Relaxed surfaces of TiHf3C4 (R-3m)

Miller indices refer to the conventional cell with roughly a = 3.2 Å, c = 31.6 Å. A slab's termination, or an adsorbate's site, needn't be the most stable one. Unless it was free, the lattice is the bulk crystal's, which may come from another functional.

A (01-18) slab (16 C, 12 Hf and 4 Ti atoms), relaxed in RPBE:
32
Lattice="3.2611 0 0 0 13.0097 0 0 0 22.0165" pbc="T T F"
C 0 3.271 7.494
C 0 12.95 7.475
Hf 1.631 1.608 7.571
C 0 6.556 7.641
C 0 9.618 7.57
Hf 1.631 11.279 7.597
Hf 1.631 4.926 7.651
Ti 1.631 8.063 7.778
C 1.631 1.614 9.816
C 1.631 11.323 9.845
Hf 0 12.971 9.847
Hf 0 3.272 9.86
C 1.631 4.915 9.89
Ti 0 6.459 9.913
C 1.631 8.02 9.871
Hf 0 9.674 9.889
Hf 1.631 1.632 12.128
C 0 3.286 12.145
Ti 1.631 4.847 12.103
C 0 6.391 12.127
Hf 1.631 8.034 12.156
C 0 9.692 12.201
Hf 1.631 11.344 12.169
C 0 12.992 12.172
Ti 0 3.242 14.239
Hf 0 0.027 14.419
C 1.631 1.688 14.446
C 1.631 4.749 14.375
Hf 0 6.379 14.366
Hf 0 9.698 14.445
C 1.631 8.035 14.523
C 1.631 11.365 14.541

A (01-18) slab with C added as an adsorbate (33 C, 24 Hf and 8 Ti atoms), relaxed in RPBE with the first 32 atoms held:
65
Lattice="6.5221 0 0 0 13.0097 0 0 0 22.0165" pbc="T T F"
C 0 3.271 6.244
C 3.261 3.271 6.244
C 0 12.95 6.225
C 3.261 12.95 6.225
Hf 1.631 1.608 6.321
Hf 4.892 1.608 6.321
C 0 9.618 6.32
C 3.261 9.618 6.32
Hf 1.631 11.279 6.347
Hf 4.892 11.279 6.347
Hf 1.631 4.926 6.401
Hf 4.892 4.926 6.401
C 0 6.556 6.391
C 3.261 6.556 6.391
Ti 1.631 8.063 6.528
Ti 4.892 8.063 6.528
C 1.631 1.614 8.566
C 4.892 1.614 8.566
Hf 0 3.272 8.61
Hf 3.261 3.272 8.61
C 1.631 4.915 8.64
C 4.892 4.915 8.64
C 1.631 8.02 8.621
C 4.892 8.02 8.621
Hf 0 9.674 8.639
Hf 3.261 9.674 8.639
C 1.631 11.323 8.595
C 4.892 11.323 8.595
Hf 0 12.971 8.597
Hf 3.261 12.971 8.597
Ti 0 6.459 8.663
Ti 3.261 6.459 8.663
Hf 4.892 1.6 10.838
Ti 1.631 4.852 10.773
Ti 4.892 4.883 10.81
Hf 1.631 1.653 10.861
C 0.007 3.291 10.889
C 3.254 3.291 10.889
C 0.007 6.382 10.907
C 3.254 6.382 10.907
Hf 1.631 8.028 10.919
Hf 4.892 8.042 10.902
Hf 1.631 11.346 10.931
Hf 4.892 11.329 10.912
C 3.265 9.692 10.965
C 6.518 9.692 10.965
C 0.009 13.002 10.951
C 3.252 13.002 10.951
Ti 3.509 3.253 12.949
Ti 6.274 3.253 12.949
C 4.892 4.789 13.131
Hf 3.287 6.416 13.148
Hf 6.496 6.416 13.148
C 4.892 1.68 13.178
Hf 0.001 9.694 13.199
Hf 3.26 9.694 13.199
Hf 3.293 12.988 13.185
Hf 6.49 12.988 13.185
C 1.631 8.029 13.283
C 4.892 8.011 13.291
C 1.631 11.381 13.298
C 4.892 11.398 13.303
C 1.631 1.866 13.48
C 1.631 4.577 13.521
C 1.631 3.216 13.783

A (01-18) slab (32 C, 24 Hf and 8 Ti atoms), relaxed in RPBE with the first 32 atoms held:
64
Lattice="6.5221 0 0 0 13.0097 0 0 0 22.0165" pbc="T T F"
C 0 3.271 6.244
C 3.261 3.271 6.244
C 0 12.95 6.225
C 3.261 12.95 6.225
Hf 1.631 1.608 6.321
Hf 4.892 1.608 6.321
C 0 9.618 6.32
C 3.261 9.618 6.32
Hf 1.631 11.279 6.347
Hf 4.892 11.279 6.347
Hf 1.631 4.926 6.401
Hf 4.892 4.926 6.401
C 0 6.556 6.391
C 3.261 6.556 6.391
Ti 1.631 8.063 6.528
Ti 4.892 8.063 6.528
C 1.631 1.614 8.566
C 4.892 1.614 8.566
Hf 0 3.272 8.61
Hf 3.261 3.272 8.61
C 1.631 4.915 8.64
C 4.892 4.915 8.64
C 1.631 8.02 8.621
C 4.892 8.02 8.621
Hf 0 9.674 8.639
Hf 3.261 9.674 8.639
C 1.631 11.323 8.595
C 4.892 11.323 8.595
Hf 0 12.971 8.597
Hf 3.261 12.971 8.597
Ti 0 6.459 8.663
Ti 3.261 6.459 8.663
Hf 1.631 1.632 10.878
Hf 4.892 1.632 10.878
C 0 3.287 10.898
C 3.261 3.287 10.898
Ti 1.631 4.846 10.855
Ti 4.892 4.847 10.855
C 0 6.39 10.88
C 3.261 6.39 10.88
Hf 1.631 8.034 10.906
Hf 4.892 8.034 10.906
Hf 1.631 11.345 10.918
Hf 4.892 11.345 10.918
C 0 12.993 10.924
C 3.261 12.993 10.924
C 0 9.692 10.954
C 3.261 9.692 10.954
Ti 0 3.242 12.991
Ti 3.261 3.242 12.991
C 1.631 4.75 13.127
C 4.892 4.75 13.127
Hf 0 6.38 13.118
Hf 3.261 6.38 13.118
Hf 0 0.027 13.17
Hf 3.261 0.027 13.17
C 1.631 1.69 13.198
C 4.892 1.69 13.198
Hf 0 9.699 13.195
Hf 3.261 9.699 13.195
C 1.631 8.036 13.273
C 4.892 8.037 13.273
C 1.631 11.368 13.291
C 4.892 11.368 13.291
